Relaxed structures: P6/mmm NbB2(10-11) on C2/m NbSb2(20-1)

8 cells of NbB2(10-11) on 4 of NbSb2(20-1), with [2-1-1-3] along [1-32]; the film is strained by +0.7% and +0.3% in the plane and +0.0% along its normal. The learned potential PET-MAD placed the film on the substrate, for up to three pairs of terminations. DFT then relaxed up to 6 Å on each side of the interface, with the rest of the substrate held and the rest of the film rigid, and the same atoms of each slab alone.

The interface (96 B, 72 Nb and 48 Sb atoms), relaxed in r2SCAN+rVV10:
216
Lattice="-5.4868 7.3045 0 -9.1446 -7.3045 0 0 0 40.32" pbc="T T F"
Sb -12.808 -0.784 7.074
Sb -9.15 -0.784 7.074
Sb -5.492 -0.784 7.074
Sb -1.834 -0.784 7.074
Sb -9.149 -4.891 7.324
Sb -10.978 2.414 7.324
Sb -7.32 2.414 7.324
Sb -3.662 2.414 7.324
Nb -10.981 -2.781 8.144
Nb -7.323 -2.781 8.144
Nb -3.665 -2.781 8.144
Nb -5.494 4.524 8.144
Nb -9.149 -7.18 9.242
Nb -10.978 0.125 9.242
Nb -7.32 0.125 9.242
Nb -3.662 0.125 9.242
Sb -7.322 -5.094 9.789
Sb -9.151 2.211 9.789
Sb -5.493 2.211 9.789
Sb -1.835 2.211 9.789
Sb -12.806 -1.945 10.174
Sb -9.149 -1.945 10.174
Sb -5.491 -1.945 10.174
Sb -7.32 5.359 10.174
Sb -10.973 -0.048 12.149
Sb -7.316 -0.048 12.149
Sb -3.658 -0.048 12.149
Sb -5.487 7.257 12.149
Sb -10.973 -4.207 12.47
Sb -7.316 -4.207 12.47
Sb -9.145 3.098 12.47
Sb -5.487 3.098 12.47
Nb -12.802 -2.124 13.104
Nb -9.145 -2.124 13.104
Nb -5.487 -2.124 13.104
Nb -7.316 5.181 13.104
Nb -12.802 0.809 14.258
Nb -9.145 0.809 14.258
Nb -5.487 0.809 14.258
Nb -1.829 0.809 14.258
Sb -9.145 -4.412 14.892
Sb -10.973 2.892 14.892
Sb -7.316 2.892 14.892
Sb -3.658 2.892 14.892
Sb -10.973 -1.267 15.213
Sb -7.316 -1.267 15.213
Sb -3.658 -1.267 15.213
Sb -5.487 6.038 15.213
Sb -9.118 0.643 17.205
Sb -5.48 0.634 17.227
Sb -1.836 0.634 17.237
Sb -12.805 0.663 17.196
Sb -5.46 -3.546 17.538
Sb -9.173 -3.553 17.582
Sb -7.285 3.741 17.585
Sb -3.657 3.721 17.606
Nb -3.636 -1.48 18.142
Nb -5.458 5.851 18.134
Nb -7.312 -1.477 18.163
Nb -10.99 -1.437 18.153
Nb -10.918 1.5 19.256
Nb -9.215 -5.771 19.399
Nb -3.638 1.441 19.439
Nb -7.297 1.524 19.389
Sb -7.297 -3.817 20.04
Sb -11.016 -3.643 20.094
Sb -1.765 -0.692 20.115
Sb -5.506 -0.588 20.078
Sb -12.834 -0.442 20.105
Sb -5.444 3.578 20.091
Sb -9.17 -0.555 20.172
Sb -9.214 3.575 20.178
B -6.943 1.039 22.224
B -10.091 -4.483 22.274
B -7.17 -3.505 22.305
B -4.181 -2.635 22.323
B -12.858 -0.861 22.313
B -9.91 0.134 22.313
B -3.929 1.912 22.259
B -6.703 5.573 22.284
Nb -7.581 3.297 22.643
Nb -8.088 -5.814 22.677
Nb -10.814 -2.214 22.737
Nb -7.87 -1.223 22.745
Nb -4.878 -0.341 22.73
Nb -1.906 0.602 22.67
Nb -10.597 2.398 22.677
Nb -4.65 4.21 22.734
B -8.804 -3.473 22.879
B -5.835 -2.551 22.868
B -2.868 -1.66 22.884
B -11.537 0.159 22.884
B -8.579 1.105 22.861
B -5.583 1.976 22.857
B -2.623 2.888 22.883
B -5.373 6.543 22.883
B -9.353 -6.955 24.332
B -11.872 1.257 24.335
B -8.904 2.177 24.327
B -5.924 3.076 24.338
B -12.095 -3.32 24.363
B -9.133 -2.396 24.359
B -6.153 -1.483 24.357
B -3.18 -0.57 24.352
Nb -10.065 -4.639 24.736
Nb -7.094 -3.727 24.701
Nb -4.12 -2.809 24.709
Nb -12.815 -0.975 24.703
Nb -9.841 -0.06 24.731
Nb -6.87 0.847 24.701
Nb -3.893 1.755 24.707
Nb -6.646 5.416 24.707
B -8.037 -5.956 25.037
B -1.861 0.435 25.042
B -10.553 2.264 25.039
B -7.579 3.174 25.03
B -10.777 -2.313 25.06
B -7.81 -1.389 25.059
B -4.835 -0.483 25.069
B -4.606 4.079 25.061
B -8.369 -4.859 26.436
B -5.402 -3.945 26.437
B -11.117 -1.205 26.445
B -8.142 -0.29 26.441
B -5.172 0.622 26.443
B -2.196 1.531 26.442
B -7.913 4.274 26.436
B -4.942 5.188 26.438
Nb -9.08 -2.541 26.798
Nb -6.107 -1.63 26.8
Nb -3.135 -0.716 26.799
Nb -0.164 0.191 26.789
Nb -11.828 1.109 26.795
Nb -8.856 2.026 26.789
Nb -5.885 2.943 26.789
Nb -2.913 3.85 26.806
B -10.022 -4.77 27.136
B -7.05 -3.856 27.136
B -4.078 -2.943 27.136
B -12.765 -1.117 27.136
B -9.793 -0.204 27.136
B -6.821 0.709 27.136
B -3.849 1.622 27.136
B -6.593 5.274 27.136
B -10.354 -3.685 28.527
B -7.382 -2.772 28.527
B -4.41 -1.859 28.527
B -1.438 -0.946 28.527
B -13.097 -0.033 28.527
B -10.125 0.88 28.527
B -7.153 1.793 28.527
B -4.181 2.706 28.527
Nb -8.317 -5.027 28.875
Nb -5.345 -4.114 28.875
Nb -11.061 -1.375 28.875
Nb -8.089 -0.461 28.875
Nb -5.117 0.452 28.875
Nb -2.145 1.365 28.875
Nb -7.86 4.104 28.875
Nb -4.888 5.017 28.875
B -9.028 -2.708 29.222
B -6.056 -1.795 29.222
B -3.084 -0.882 29.222
B -0.112 0.031 29.222
B -11.771 0.944 29.222
B -8.799 1.857 29.222
B -5.827 2.771 29.222
B -2.855 3.684 29.222
B -9.59 -6.186 30.618
B -6.618 -5.273 30.618
B -12.333 -2.534 30.618
B -9.361 -1.621 30.618
B -6.389 -0.708 30.618
B -3.417 0.205 30.618
B -9.133 2.944 30.618
B -6.161 3.857 30.618
Nb -10.298 -3.866 30.947
Nb -7.326 -2.953 30.947
Nb -4.354 -2.04 30.947
Nb -13.042 -0.213 30.947
Nb -10.07 0.7 30.947
Nb -7.098 1.613 30.947
Nb -4.126 2.526 30.947
Nb -6.869 6.178 30.947
B -8.272 -5.178 31.308
B -11.016 -1.526 31.308
B -8.044 -0.613 31.308
B -5.072 0.3 31.308
B -2.1 1.214 31.308
B -10.787 3.04 31.308
B -7.815 3.953 31.308
B -4.843 4.866 31.308
Nb -9.537 -6.352 32.945
B -8.596 -4.114 32.928
B -5.624 -3.201 32.928
Nb -12.28 -2.699 32.945
Nb -9.308 -1.786 32.945
Nb -6.336 -0.873 32.945
B -11.34 -0.462 32.928
Nb -3.364 0.04 32.945
B -8.368 0.451 32.928
B -5.396 1.364 32.928
Nb -12.052 1.866 32.945
B -2.424 2.277 32.928
Nb -9.08 2.779 32.945
Nb -6.108 3.692 32.945
B -8.139 5.017 32.928
B -5.167 5.93 32.928
B -10.268 -3.966 33.333
B -7.296 -3.053 33.333
B -4.324 -2.14 33.333
B -13.012 -0.314 33.333
B -10.04 0.599 33.333
B -7.068 1.512 33.333
B -4.096 2.425 33.333
B -6.839 6.077 33.333

The strained slab of P6/mmm NbB2(10-11) alone (96 B and 48 Nb atoms), relaxed in r2SCAN+rVV10:
144
Lattice="-5.4868 7.3045 0 -9.1446 -7.3045 0 0 0 25.6" pbc="T T F"
B -10.09 -4.55 7.297
B -7.118 -3.636 7.297
B -4.146 -2.723 7.297
B -12.833 -0.897 7.297
B -9.861 0.016 7.297
B -6.889 0.929 7.297
B -3.917 1.842 7.297
B -6.661 5.494 7.297
Nb -8.066 -5.851 7.698
B -8.781 -3.512 7.659
B -5.809 -2.599 7.658
Nb -10.809 -2.198 7.698
B -2.837 -1.686 7.658
Nb -7.837 -1.285 7.698
Nb -4.865 -0.372 7.698
B -11.524 0.14 7.658
Nb -1.893 0.541 7.698
B -8.552 1.053 7.658
B -5.58 1.966 7.658
Nb -10.58 2.367 7.698
B -2.608 2.879 7.658
Nb -7.608 3.28 7.698
Nb -4.636 4.193 7.698
B -5.352 6.532 7.658
B -9.341 -7.01 9.318
B -12.084 -3.357 9.318
B -9.113 -2.444 9.318
B -6.141 -1.531 9.318
B -3.169 -0.618 9.318
B -11.856 1.208 9.318
B -8.884 2.121 9.318
B -5.912 3.034 9.318
Nb -10.054 -4.669 9.696
Nb -7.082 -3.756 9.696
Nb -4.11 -2.843 9.696
Nb -12.798 -1.017 9.696
Nb -9.826 -0.104 9.696
Nb -6.854 0.809 9.696
Nb -3.882 1.722 9.696
Nb -6.625 5.375 9.696
B -8.025 -5.991 10.011
B -10.768 -2.339 10.011
B -7.796 -1.426 10.011
B -4.824 -0.513 10.011
B -1.852 0.401 10.011
B -10.54 2.227 10.011
B -7.567 3.14 10.011
B -4.595 4.053 10.011
B -8.36 -4.891 11.405
B -5.388 -3.978 11.405
B -11.103 -1.238 11.405
B -8.131 -0.325 11.405
B -5.159 0.588 11.405
B -2.187 1.501 11.405
B -7.903 4.24 11.405
B -4.931 5.153 11.405
Nb -9.075 -2.564 11.765
Nb -6.103 -1.651 11.765
Nb -3.131 -0.738 11.765
Nb -0.159 0.175 11.765
Nb -11.819 1.088 11.765
Nb -8.847 2.001 11.765
Nb -5.875 2.914 11.765
Nb -2.903 3.827 11.765
B -10.012 -4.802 12.105
B -7.04 -3.889 12.105
B -4.068 -2.976 12.105
B -12.756 -1.15 12.105
B -9.784 -0.236 12.105
B -6.812 0.677 12.105
B -3.84 1.59 12.105
B -6.583 5.242 12.105
B -10.345 -3.718 13.496
B -7.373 -2.804 13.496
B -4.401 -1.891 13.496
B -1.429 -0.978 13.496
B -13.088 -0.065 13.496
B -10.116 0.848 13.496
B -7.144 1.761 13.496
B -4.172 2.674 13.496
Nb -8.308 -5.059 13.843
Nb -5.336 -4.146 13.843
Nb -11.051 -1.407 13.843
Nb -8.079 -0.494 13.843
Nb -5.107 0.419 13.843
Nb -2.135 1.332 13.843
Nb -7.851 4.072 13.843
Nb -4.879 4.985 13.843
B -9.018 -2.74 14.191
B -6.046 -1.827 14.191
B -3.074 -0.914 14.191
B -0.102 -0.001 14.191
B -11.762 0.912 14.191
B -8.79 1.825 14.191
B -5.818 2.738 14.191
B -2.846 3.651 14.191
B -9.581 -6.219 15.587
B -12.324 -2.566 15.587
B -9.352 -1.653 15.587
B -6.38 -0.74 15.587
B -3.408 0.173 15.587
B -12.095 1.999 15.587
B -9.123 2.912 15.587
B -6.151 3.825 15.587
Nb -10.289 -3.898 15.916
Nb -7.317 -2.985 15.916
Nb -4.345 -2.072 15.916
Nb -13.032 -0.246 15.916
Nb -10.06 0.667 15.916
Nb -7.089 1.58 15.916
Nb -4.117 2.494 15.916
Nb -6.86 6.146 15.916
B -8.263 -5.21 16.277
B -11.006 -1.558 16.277
B -8.034 -0.645 16.277
B -5.062 0.268 16.277
B -2.091 1.181 16.277
B -10.778 3.007 16.277
B -7.806 3.92 16.277
B -4.834 4.833 16.277
Nb -9.528 -6.384 17.914
B -8.587 -4.146 17.896
B -5.615 -3.233 17.896
Nb -12.271 -2.732 17.914
Nb -9.299 -1.819 17.914
Nb -6.327 -0.906 17.914
B -11.33 -0.494 17.896
Nb -3.355 0.008 17.914
B -8.358 0.419 17.896
B -5.386 1.332 17.896
Nb -12.043 1.834 17.914
B -2.414 2.245 17.896
Nb -9.07 2.747 17.914
Nb -6.098 3.66 17.914
B -8.13 4.984 17.896
B -5.158 5.897 17.896
B -10.259 -3.999 18.302
B -7.287 -3.086 18.302
B -4.315 -2.173 18.302
B -13.002 -0.346 18.302
B -10.03 0.567 18.302
B -7.058 1.48 18.302
B -4.086 2.393 18.302
B -6.83 6.045 18.302
